Relaxed structures from a DFT study of gaseous Rh(OMe); name: methoxorhodium

They can include metastable forms and fragments. An ion may have rearranged or come apart. Learned potentials proposed many of the starting structures.

The neutral form of Rh(OMe) (1 C, 3 H, 1 O and 1 Rh atoms, triplet), relaxed in ωB97X-D3(BJ):
6
pbc="F F F"
Rh -1.787 -1.335 0.827
C 0.379 0.304 -0.155
O -0.389 -0.852 -0.357
H 0.089 0.853 0.754
H 0.267 0.988 -1.007
H 1.441 0.042 -0.062

The cation of Rh(OMe) (1 C, 3 H, 1 O and 1 Rh atoms, charge +1, doublet), relaxed in ωB97X-D3(BJ):
6
pbc="F F F"
Rh -1.884 -0.786 -0.045
C 0.97 0.05 0.055
O 0.131 -0.839 0.064
H -1.938 0.702 -0.178
H 2.026 -0.234 0.129
H 0.695 1.107 -0.024

The anion of Rh(OMe) (1 C, 3 H, 1 O and 1 Rh atoms, charge -1, doublet), relaxed in ωB97X-D3(BJ):
6
pbc="F F F"
Rh -2.049 -1.218 0.484
C 0.411 0.267 -0.097
O -0.097 -1.012 0.018
H 0.333 0.859 0.837
H -0.085 0.871 -0.883
H 1.488 0.233 -0.359
